Relaxed structures from a DFT study of Ag at the coincidence interface of Cu(111) with Ru(0001)

They can include metastable forms and reference structures, such as a clean host or a free molecule. Learned potentials proposed many of the starting structures, and made any amorphous part.

A slab (AgCu90Ru48), relaxed in r2SCAN with the first 25 atoms held:
139
Lattice="8.8487 2.1895 0 -6.3205 6.5684 0 0 0 34.05" pbc="T T F"
Ru 1.866 1.82 12.896
Ru -0.639 2.51 12.896
Ru 6.286 2.876 12.884
Ru 3.737 3.631 12.874
Ru 1.248 4.398 12.884
Ru -1.245 5.075 12.879
Ru 5.706 5.415 12.874
Ru -3.764 5.81 12.884
Ru 3.176 6.228 12.874
Ru -6.305 6.564 12.896
Ru 0.625 6.947 12.879
Ru -1.93 7.631 12.879
Cu 0.414 1.442 15.114
Cu 5.542 1.466 15.132
Cu 0.399 5.747 15.132
Cu -2.17 5.871 15.132
Cu 3.009 1.429 15.15
Cu 1.751 3.516 15.176
Cu -0.872 3.696 15.15
Cu 6.798 3.752 15.176
Cu -4.779 5.815 15.176
Cu 1.633 7.959 15.15
Cu 4.342 3.646 15.269
Cu -3.458 3.742 15.269
Cu 2.887 5.697 15.269
Ru 3.356 2.174 6.508
Ru 0.827 2.9 6.508
Ru 7.784 3.263 6.508
Ru -1.699 3.627 6.508
Ru 5.254 3.995 6.511
Ru 2.726 4.726 6.511
Ru 0.198 5.454 6.505
Ru -2.33 6.186 6.505
Ru 4.624 6.549 6.511
Ru -4.857 6.917 6.508
Ru 2.098 7.28 6.508
Ru -0.433 8.009 6.505
Ru 1.884 1.807 8.613
Ru -0.643 2.535 8.613
Ru 6.309 2.902 8.607
Ru 3.78 3.632 8.605
Ru 1.255 4.361 8.606
Ru -1.275 5.088 8.6
Ru 5.677 5.453 8.605
Ru -3.803 5.819 8.606
Ru 3.152 6.186 8.604
Ru 0.624 6.916 8.599
Ru -1.909 7.646 8.6
Ru 2.519 8.74 8.613
Ru 3.361 2.171 10.775
Ru 0.833 2.907 10.78
Ru 7.784 3.262 10.781
Ru -1.691 3.63 10.775
Ru 5.254 3.99 10.788
Ru 2.728 4.734 10.787
Ru 0.201 5.462 10.753
Ru -2.319 6.185 10.753
Ru 4.636 6.55 10.787
Ru -4.848 6.915 10.78
Ru 2.1 7.283 10.775
Ru -0.433 8.005 10.754
Cu 1.683 0.729 17.212
Cu 0.393 2.89 17.214
Cu 8.016 2.884 17.212
Cu -0.877 5.095 17.232
Cu 0.419 7.249 17.23
Cu -2.092 7.295 17.23
Cu -2.122 2.917 17.258
Cu 2.963 2.893 17.256
Cu 5.521 2.889 17.269
Cu 1.643 5.047 17.27
Cu -3.394 5.135 17.272
Cu 4.205 5.086 17.313
Cu 2.929 7.26 17.257
Cu -0.854 2.156 19.299
Cu 1.672 2.17 19.297
Cu 4.217 2.168 19.314
Cu 6.75 2.152 19.308
Cu 0.392 4.344 19.315
Cu 2.932 4.346 19.33
Cu -2.124 4.358 19.321
Cu 5.473 4.351 19.331
Cu -5.899 6.544 19.296
Cu -0.851 6.542 19.309
Cu 1.674 6.531 19.314
Cu 4.204 6.549 19.331
Cu -3.375 6.563 19.31
Cu 0.409 1.429 21.363
Cu 2.946 1.436 21.368
Cu 5.474 1.428 21.38
Cu -3.386 3.622 21.392
Cu -0.861 3.613 21.384
Cu 1.665 3.612 21.383
Cu 4.202 3.617 21.385
Cu 6.726 3.619 21.371
Cu -4.643 5.811 21.373
Cu -2.119 5.81 21.385
Cu 0.407 5.804 21.384
Cu 2.934 5.797 21.378
Cu 1.678 7.993 21.369
Cu 1.697 0.714 23.408
Cu 2.937 2.89 23.446
Cu 5.459 2.887 23.446
Cu 7.966 2.901 23.408
Cu 2.936 7.234 23.411
Cu -2.11 7.268 23.447
Cu -2.13 2.894 23.452
Cu 0.401 2.879 23.455
Cu -3.389 5.083 23.459
Cu -0.859 5.075 23.454
Cu 1.665 5.064 23.451
Cu 4.199 5.071 23.451
Cu 0.415 7.265 23.455
Cu 6.669 2.142 25.523
Cu -0.889 2.194 25.526
Cu 1.69 2.199 25.523
Cu 4.188 2.151 25.513
Cu -2.122 4.344 25.522
Cu 0.396 4.336 25.521
Cu 2.937 4.343 25.516
Cu 5.461 4.329 25.516
Ag -5.916 6.527 25.544
Cu -3.334 6.529 25.525
Cu -0.856 6.522 25.52
Cu 1.642 6.48 25.526
Cu 4.229 6.483 25.526
Cu 2.922 1.416 27.567
Cu 5.444 1.411 27.573
Cu -3.377 3.593 27.576
Cu -0.86 3.611 27.581
Cu 1.672 3.621 27.575
Cu 4.196 3.604 27.558
Cu 6.729 3.596 27.569
Cu -2.118 5.791 27.581
Cu 0.398 5.791 27.581
Cu 2.937 5.802 27.57
Cu 0.404 1.458 27.657
Cu -4.616 5.773 27.656
Cu 1.631 7.962 27.656

A slab (Cu91Ru48), relaxed in r2SCAN with the first 25 atoms held:
139
Lattice="8.8487 2.1895 0 -6.3205 6.5684 0 0 0 34.05" pbc="T T F"
Ru 1.866 1.82 12.896
Ru -0.639 2.51 12.896
Ru 6.286 2.876 12.884
Ru 3.737 3.631 12.874
Ru 1.248 4.398 12.884
Ru -1.245 5.075 12.879
Ru 5.706 5.415 12.874
Ru -3.764 5.81 12.884
Ru 3.176 6.228 12.874
Ru -6.305 6.564 12.896
Ru 0.625 6.947 12.879
Ru -1.93 7.631 12.879
Cu 0.414 1.442 15.114
Cu 5.542 1.466 15.132
Cu 0.399 5.747 15.132
Cu -2.17 5.871 15.132
Cu 3.009 1.429 15.15
Cu 1.751 3.516 15.176
Cu -0.872 3.696 15.15
Cu 6.798 3.752 15.176
Cu -4.779 5.815 15.176
Cu 1.633 7.959 15.15
Cu 4.342 3.646 15.269
Cu -3.458 3.742 15.269
Cu 2.887 5.697 15.269
Ru 3.356 2.173 6.509
Ru 0.827 2.9 6.509
Ru 7.784 3.263 6.509
Ru -1.699 3.626 6.509
Ru 5.254 3.994 6.511
Ru 2.726 4.726 6.511
Ru 0.198 5.454 6.505
Ru -2.33 6.185 6.506
Ru 4.624 6.549 6.512
Ru -4.857 6.917 6.509
Ru 2.098 7.28 6.508
Ru -0.433 8.009 6.506
Ru 1.884 1.807 8.614
Ru -0.643 2.534 8.614
Ru 6.309 2.902 8.608
Ru 3.78 3.632 8.607
Ru 1.255 4.361 8.607
Ru -1.275 5.087 8.601
Ru 5.677 5.453 8.606
Ru -3.803 5.819 8.608
Ru 3.152 6.186 8.606
Ru 0.624 6.916 8.6
Ru -1.909 7.646 8.601
Ru 2.519 8.74 8.614
Ru 3.361 2.171 10.776
Ru 0.832 2.907 10.781
Ru 7.784 3.262 10.782
Ru -1.691 3.63 10.776
Ru 5.254 3.99 10.789
Ru 2.728 4.734 10.788
Ru 0.201 5.462 10.754
Ru -2.319 6.185 10.754
Ru 4.636 6.55 10.788
Ru -4.848 6.915 10.781
Ru 2.1 7.283 10.776
Ru -0.432 8.005 10.754
Cu 1.681 0.729 17.214
Cu 0.393 2.89 17.214
Cu 8.015 2.883 17.213
Cu -0.877 5.096 17.23
Cu 0.42 7.249 17.23
Cu -2.094 7.296 17.23
Cu -2.122 2.916 17.258
Cu 2.962 2.894 17.258
Cu 5.521 2.888 17.271
Cu 1.644 5.048 17.27
Cu -3.395 5.136 17.271
Cu 4.206 5.087 17.315
Cu 2.929 7.26 17.258
Cu -0.855 2.155 19.3
Cu 1.67 2.171 19.3
Cu 4.213 2.169 19.317
Cu 6.75 2.151 19.311
Cu 0.392 4.345 19.31
Cu 5.475 4.348 19.334
Cu -2.125 4.358 19.317
Cu 2.933 4.35 19.333
Cu -5.9 6.545 19.3
Cu -0.852 6.543 19.305
Cu 1.676 6.533 19.316
Cu -3.378 6.564 19.311
Cu 4.205 6.551 19.334
Cu 0.408 1.428 21.371
Cu 2.936 1.435 21.377
Cu 5.468 1.428 21.377
Cu -3.384 3.618 21.389
Cu -0.861 3.613 21.377
Cu 1.666 3.617 21.38
Cu 4.201 3.618 21.388
Cu 6.732 3.612 21.381
Cu -4.645 5.813 21.381
Cu -2.121 5.81 21.377
Cu 0.406 5.805 21.377
Cu 2.937 5.807 21.388
Cu 1.679 7.994 21.377
Cu 1.67 0.699 23.442
Cu -2.123 2.885 23.446
Cu 0.403 2.885 23.442
Cu 2.932 2.888 23.446
Cu 5.463 2.886 23.445
Cu 7.992 2.885 23.443
Cu -3.386 5.077 23.446
Cu -0.86 5.075 23.441
Cu 1.668 5.076 23.445
Cu -2.123 7.267 23.441
Cu 0.406 7.265 23.442
Cu 2.935 7.267 23.447
Cu 4.198 5.076 23.451
Cu -0.862 2.148 25.502
Cu 1.666 2.149 25.502
Cu 4.195 2.149 25.502
Cu 6.724 2.149 25.501
Cu -2.126 4.338 25.502
Cu 0.402 4.338 25.501
Cu 2.93 4.339 25.504
Cu 5.459 4.338 25.505
Cu -5.917 6.529 25.502
Cu -3.39 6.529 25.501
Cu -0.861 6.528 25.5
Cu 1.667 6.528 25.502
Cu 4.195 6.529 25.505
Cu 0.403 1.417 27.544
Cu 2.931 1.417 27.544
Cu 5.459 1.416 27.543
Cu -3.389 3.606 27.546
Cu -0.862 3.606 27.544
Cu 1.666 3.606 27.545
Cu 4.195 3.606 27.546
Cu 6.723 3.606 27.545
Cu -4.653 5.796 27.545
Cu -2.125 5.796 27.543
Cu 0.402 5.795 27.543
Cu 2.931 5.795 27.546
Cu 1.667 7.985 27.544
